Relaxed structures from a DFT study of one Sn atom on free-standing pristine monolayer 1T-SnS2

They can include metastable forms and reference structures, such as a clean host or a free molecule. Learned potentials proposed many of the starting structures, and made any amorphous part.

A slab (S32Sn17), relaxed in r2SCAN+rVV10:
49
Lattice="14.6204 0 0 -7.3102 12.6617 0 0 0 17" pbc="T T F"
S 0.883 2.656 6.219
S 4.607 2.663 6.169
S 8.179 2.664 6.165
S 11.909 2.657 6.215
S -0.915 5.771 6.241
S 2.734 5.807 6.218
S 6.394 5.758 6.169
S 10.055 5.809 6.217
S -2.773 8.986 6.243
S 0.941 8.985 6.24
S 4.539 8.986 6.22
S 8.251 8.987 6.223
S -4.571 12.1 6.221
S -0.917 12.128 6.217
S 2.74 12.099 6.214
S 6.395 12.135 6.253
Sn -0.916 1.63 7.635
Sn 2.822 1.631 7.631
Sn 9.968 1.631 7.623
Sn 6.395 7.82 7.632
Sn -6.358 11.057 7.64
Sn 4.526 11.057 7.635
Sn 6.395 1.578 7.667
Sn -2.748 4.763 7.702
Sn 0.917 4.763 7.704
Sn 4.562 4.752 7.668
Sn 8.227 4.751 7.667
Sn -4.561 7.903 7.708
Sn -0.916 7.914 7.711
Sn 2.73 7.903 7.704
Sn -2.728 11.077 7.707
Sn 0.897 11.077 7.701
S 8.179 0.525 9.149
S 6.395 3.694 9.119
S 10.03 3.733 9.149
S 0.844 0.491 9.208
S 4.613 0.526 9.153
S 11.941 0.492 9.203
S -0.916 3.677 9.161
S 2.759 3.735 9.153
S -2.77 6.842 9.184
S 0.94 6.843 9.183
S 4.541 6.822 9.153
S 8.247 6.821 9.154
S -4.586 10.034 9.165
S 2.754 10.034 9.16
S -0.914 10.057 9.183
S 6.393 10.103 9.209
Sn 6.39 12.138 10.835

A slab (S32Sn17), relaxed in r2SCAN+rVV10:
49
Lattice="14.6204 0 0 -7.3102 12.6617 0 0 0 17" pbc="T T F"
S 8.173 2.642 6.236
S 0.942 2.658 6.151
S 4.617 2.662 6.243
S 11.856 2.692 6.197
S 2.783 5.837 6.244
S 6.382 5.797 6.244
S 4.544 8.925 6.235
S 6.427 12.09 6.197
S -0.961 5.763 6.317
S 10.045 5.832 6.262
S -2.762 8.96 6.325
S 0.918 8.976 6.304
S 8.244 8.952 6.262
S -4.629 12.115 6.315
S -0.909 12.137 6.303
S 2.724 12.124 6.291
Sn -0.89 1.599 7.42
Sn 2.805 1.639 7.702
Sn 6.392 1.581 7.749
Sn 9.977 1.623 7.677
Sn 0.994 4.779 7.702
Sn 4.596 4.766 7.723
Sn 8.207 4.762 7.73
Sn 11.813 4.782 7.717
Sn 2.737 7.914 7.749
Sn 6.399 7.894 7.73
Sn 4.564 10.995 7.676
Sn 8.219 11.009 7.717
Sn -4.568 7.917 7.773
Sn -0.912 7.912 7.798
Sn -2.744 11.085 7.797
Sn 0.899 11.072 7.773
S 11.948 0.569 9.136
S 8.215 0.534 9.211
S 0.811 0.591 9.175
S 4.589 0.57 9.236
S -0.911 3.574 9.174
S 2.807 3.734 9.207
S 6.391 3.693 9.201
S 10.085 3.714 9.203
S -2.766 6.82 9.245
S 0.96 6.857 9.236
S 4.564 6.856 9.2
S 8.236 6.867 9.216
S -4.615 10.024 9.245
S 2.743 10.016 9.211
S 6.428 10.045 9.202
S -0.892 10.039 9.264
Sn 13.573 1.509 10.849

A slab (S32Sn17), relaxed in r2SCAN+rVV10:
49
Lattice="14.6204 0 0 -7.3102 12.6617 0 0 0 17" pbc="T T F"
S 0.902 2.675 6.214
S 4.5 2.676 6.213
S 8.225 2.684 6.162
S 11.799 2.684 6.162
S -0.948 5.83 6.213
S 2.702 5.791 6.235
S 6.352 5.829 6.212
S 10.012 5.782 6.167
S -2.748 9.013 6.224
S 0.846 9.006 6.24
S 4.559 9.006 6.238
S 8.152 9.013 6.221
S -0.955 12.122 6.221
S 2.702 12.148 6.214
S 6.359 12.125 6.219
S -4.608 12.154 6.257
Sn 2.702 1.651 7.632
Sn 6.439 1.653 7.624
Sn 13.584 1.654 7.624
Sn 10.012 7.844 7.637
Sn -2.74 11.08 7.645
Sn 8.143 11.08 7.642
Sn 10.012 1.6 7.661
Sn 0.869 4.784 7.698
Sn 4.535 4.784 7.698
Sn 8.181 4.774 7.662
Sn 11.844 4.775 7.662
Sn -0.943 7.924 7.705
Sn 2.702 7.934 7.707
Sn 6.349 7.924 7.703
Sn 0.889 11.097 7.704
Sn 4.515 11.098 7.702
S 8.23 0.548 9.148
S 11.796 0.549 9.147
S 10.012 3.714 9.114
S -0.972 3.751 9.146
S 6.376 3.753 9.146
S 0.938 0.517 9.204
S 4.464 0.517 9.206
S 2.702 3.696 9.155
S -2.749 6.838 9.154
S 8.153 6.838 9.154
S 0.849 6.862 9.18
S 4.556 6.862 9.178
S -4.609 10.129 9.214
S -0.964 10.053 9.165
S 2.703 10.077 9.181
S 6.369 10.055 9.163
Sn -4.61 12.169 10.838

A slab (S32Sn17), relaxed in r2SCAN+rVV10:
49
Lattice="14.6204 0 0 -7.3102 12.6617 0 0 0 17" pbc="T T F"
S 4.602 2.672 6.035
S 8.168 2.673 5.999
S 6.386 5.771 6.047
S 11.906 2.613 6.132
S -0.897 5.799 6.085
S 2.739 5.804 6.112
S 10.035 5.817 6.087
S -2.785 8.993 6.125
S 0.925 8.954 6.082
S -0.935 12.145 6.081
S 2.773 12.126 6.123
S 0.905 2.575 6.182
S 4.62 9.001 6.18
S 6.383 12.144 6.327
S 8.185 9.078 6.373
S -4.69 12.113 6.37
Sn 9.951 1.642 7.409
Sn 2.866 1.581 7.458
Sn 6.392 1.58 7.53
Sn 11.869 4.744 7.526
Sn 4.57 4.75 7.549
Sn 8.224 4.757 7.532
Sn 6.461 7.82 7.484
Sn -0.937 7.926 7.541
Sn 0.91 11.089 7.518
Sn 0.902 4.74 7.573
Sn 2.742 7.927 7.572
Sn 9.987 7.934 7.579
Sn -2.792 11.127 7.572
Sn 4.64 11.094 7.641
Sn 13.73 1.508 7.658
S 8.227 0.572 8.97
S 2.746 3.638 8.998
S -0.933 3.683 9.026
S 6.398 3.692 8.987
S 10.012 3.667 8.974
S -2.742 6.812 8.991
S 0.912 6.859 9.023
S 4.611 6.877 9.005
S 2.738 10.048 9.018
S -0.874 10.05 8.986
S 4.602 0.582 9.066
S 11.717 0.617 9.119
S 8.199 6.803 9.077
S -4.175 9.801 9.319
S 0.651 0.668 9.647
S 6.137 10.154 9.618
Sn -6.101 10.891 10.435
Sn 5.891 12.403 11.001

A slab (S32Sn17), relaxed in r2SCAN+rVV10:
49
Lattice="14.6204 0 0 -7.3102 12.6617 0 0 0 17" pbc="T T F"
S 8.178 2.656 6.161
S -0.91 5.851 6.245
S 2.735 5.851 6.249
S 0.912 9.008 6.249
S 0.916 2.644 6.308
S 11.883 2.644 6.312
S 4.562 2.678 6.27
S 6.407 5.841 6.26
S 10.018 5.872 6.311
S -2.774 9.036 6.306
S 4.604 9.035 6.28
S -0.92 12.178 6.269
S 2.743 12.191 6.263
S -4.596 12.164 6.446
S 8.222 9.029 6.461
S 6.406 12.175 6.46
Sn 9.972 1.665 7.621
Sn 8.217 4.706 7.621
Sn 2.762 1.552 7.747
Sn 6.362 1.609 7.722
Sn -2.743 4.793 7.712
Sn 0.905 4.777 7.722
Sn 4.556 4.778 7.705
Sn -0.933 7.96 7.72
Sn 2.742 7.96 7.703
Sn 6.439 7.955 7.676
Sn 0.895 11.122 7.704
Sn -2.796 11.181 7.744
Sn 4.592 11.162 7.684
Sn -0.858 1.572 7.785
Sn -4.59 8.036 7.782
S 4.603 6.911 9.146
S 2.762 10.095 9.147
S 8.252 0.599 9.157
S 2.757 3.733 9.174
S 10.001 3.71 9.153
S -0.958 3.756 9.176
S 6.433 3.75 9.156
S -2.749 6.858 9.175
S 0.92 6.908 9.174
S -0.912 10.086 9.172
S 11.878 0.546 9.344
S 4.621 0.603 9.273
S 8.199 6.916 9.34
S 0.861 0.896 9.53
S -4.317 9.862 9.528
S 6.184 9.95 9.642
Sn 8.311 9.055 10.835
Sn 6.474 12.235 10.839

A slab (S32Sn17), relaxed in r2SCAN+rVV10:
49
Lattice="14.6204 0 0 -7.3102 12.6617 0 0 0 17" pbc="T T F"
S 8.22 2.637 5.996
S -0.879 12.206 6.044
S 2.696 12.207 6.041
S 0.911 2.656 6.122
S 4.564 2.684 6.083
S 11.878 2.682 6.081
S -0.911 5.888 6.083
S 2.734 5.889 6.085
S 6.401 5.907 6.129
S 10.041 5.904 6.125
S 0.912 9.032 6.116
S -2.8 9.062 6.184
S 4.624 9.062 6.189
S 8.22 9.019 6.332
S -4.644 12.113 6.364
S 6.468 12.108 6.372
Sn 8.221 4.698 7.405
Sn 6.387 1.645 7.529
Sn 10.054 1.646 7.527
Sn -2.752 4.806 7.52
Sn 0.911 4.789 7.54
Sn 4.575 4.807 7.523
Sn -2.693 11.249 7.477
Sn 4.509 11.252 7.473
Sn 2.753 1.583 7.573
Sn 13.688 1.582 7.573
Sn -4.622 8.034 7.649
Sn -0.929 7.973 7.575
Sn 2.751 7.973 7.578
Sn 0.909 11.144 7.552
Sn 6.446 8.038 7.659
S 8.221 0.597 8.986
S 6.436 3.738 8.971
S 10.007 3.739 8.969
S -0.958 3.781 8.987
S 2.779 3.781 8.987
S -2.763 6.909 9.023
S 0.91 6.922 9.026
S 4.585 6.91 9.027
S -0.957 10.118 9.006
S 2.78 10.12 9.006
S 4.626 0.599 9.072
S 11.813 0.599 9.07
S 8.222 6.736 9.119
S 0.91 1.046 9.315
S -4.561 9.799 9.626
S 6.4 9.797 9.644
Sn -6.387 11.497 10.44
Sn 8.233 8.457 11.004

A slab (S32Sn17), relaxed in r2SCAN+rVV10:
49
Lattice="14.6204 0 0 -7.3102 12.6617 0 0 0 17" pbc="T T F"
S 8.222 2.638 6.162
S 0.912 2.65 6.236
S 4.56 2.688 6.212
S 11.884 2.688 6.211
S -0.945 5.867 6.237
S 2.768 5.867 6.238
S 6.365 5.87 6.221
S 10.079 5.87 6.22
S -2.746 8.98 6.221
S 0.912 9.006 6.214
S 4.57 8.979 6.222
S -4.602 12.195 6.22
S -0.876 12.203 6.163
S 2.7 12.202 6.163
S 6.426 12.195 6.22
S 8.222 9.014 6.261
Sn 8.222 4.699 7.629
Sn -4.531 7.936 7.643
Sn 6.354 7.936 7.644
Sn -6.399 11.171 7.641
Sn -2.661 11.173 7.628
Sn 4.485 11.172 7.63
Sn -0.921 1.643 7.7
Sn 2.744 1.643 7.7
Sn 6.39 1.632 7.659
Sn 10.054 1.631 7.659
Sn -2.734 4.783 7.701
Sn 0.911 4.794 7.706
Sn 4.557 4.783 7.702
Sn -0.901 7.957 7.703
Sn 2.724 7.956 7.704
Sn 0.912 11.119 7.661
S 4.587 0.615 9.147
S 8.222 0.574 9.111
S 11.857 0.616 9.148
S 6.367 3.7 9.149
S 10.076 3.7 9.148
S -0.87 10.067 9.149
S 2.692 10.067 9.15
S 0.912 0.559 9.161
S -0.943 3.723 9.178
S 2.765 3.723 9.179
S -2.756 6.911 9.163
S 0.911 6.935 9.18
S 4.579 6.911 9.164
S 8.222 6.98 9.213
S -4.637 10.032 9.212
S 6.46 10.032 9.212
Sn 8.224 9.016 10.838

A slab (S32Sn17), relaxed in r2SCAN+rVV10:
49
Lattice="14.6204 0 0 -7.3102 12.6617 0 0 0 17" pbc="T T F"
S 8.209 2.632 6.243
S 4.612 2.671 6.243
S 6.372 5.76 6.236
S 8.257 8.925 6.197
S 2.69 12.138 6.234
S -4.539 12.153 6.151
S -0.866 12.158 6.243
S 6.373 12.188 6.196
S 0.866 2.597 6.315
S 11.874 2.667 6.261
S -0.935 5.794 6.324
S 2.745 5.811 6.303
S 10.072 5.787 6.263
S -2.803 8.951 6.316
S 0.92 8.972 6.302
S 4.55 8.96 6.29
Sn -6.372 11.095 7.42
Sn 2.821 1.613 7.701
Sn 6.424 1.601 7.722
Sn 10.034 1.597 7.728
Sn 13.642 1.617 7.716
Sn 4.564 4.749 7.749
Sn 8.226 4.729 7.73
Sn 6.392 7.831 7.676
Sn 10.047 7.844 7.719
Sn -2.677 11.136 7.702
Sn 0.91 11.078 7.747
Sn 4.493 11.12 7.675
Sn 0.916 4.747 7.796
Sn -2.74 4.751 7.773
Sn -0.916 7.919 7.797
Sn 2.726 7.907 7.771
S 6.465 10.066 9.136
S 0.916 0.41 9.174
S 8.218 0.527 9.199
S 11.912 0.549 9.201
S 4.636 0.569 9.207
S -0.939 3.655 9.244
S 2.787 3.693 9.235
S 6.391 3.691 9.2
S 10.064 3.702 9.216
S -2.788 6.858 9.245
S 4.569 6.851 9.21
S 8.257 6.88 9.203
S 2.733 10.031 9.209
S -4.672 10.088 9.175
S -0.893 10.067 9.235
S 0.936 6.874 9.263
Sn 8.09 11.005 10.849

A slab (S32Sn17), relaxed in r2SCAN+rVV10:
49
Lattice="14.6204 0 0 -7.3102 12.6617 0 0 0 17" pbc="T T F"
Sn 8.222 11.079 5.79
S 8.222 8.767 6.944
S -4.395 12.237 6.942
S 6.22 12.237 6.942
S 0.912 2.626 7.041
S 4.573 2.647 7.049
S 8.222 2.639 7.034
S 11.87 2.647 7.05
S -0.911 5.807 7.025
S 2.735 5.807 7.024
S 6.39 5.794 7.048
S 10.054 5.795 7.049
S -2.755 8.976 7.04
S 0.911 8.963 7.024
S 4.579 8.976 7.039
S -0.905 12.137 7.047
S 2.729 12.137 7.048
Sn -0.913 1.58 8.501
Sn 2.736 1.579 8.501
Sn 6.402 1.588 8.504
Sn 10.042 1.588 8.506
Sn 4.566 4.748 8.499
Sn 8.222 4.741 8.503
Sn 11.877 4.749 8.5
Sn 0.912 4.759 8.493
Sn -4.574 7.921 8.5
Sn -0.909 7.91 8.494
Sn 2.732 7.912 8.492
Sn 6.396 7.918 8.5
Sn -2.75 11.08 8.499
Sn 0.912 11.08 8.497
Sn 4.574 11.08 8.498
S 4.559 6.85 9.95
S -0.905 10.024 9.949
S 2.729 10.023 9.948
S 4.556 0.522 9.959
S 8.222 0.534 9.973
S 11.889 0.522 9.959
S -0.919 3.705 9.95
S 2.743 3.705 9.95
S 6.4 3.691 9.972
S 10.044 3.692 9.974
S -2.737 6.851 9.95
S 0.913 6.86 9.963
S 8.222 6.872 9.958
S 0.912 0.731 10.058
S -4.395 9.924 10.057
S 6.218 9.924 10.056
Sn 8.221 11.079 11.21
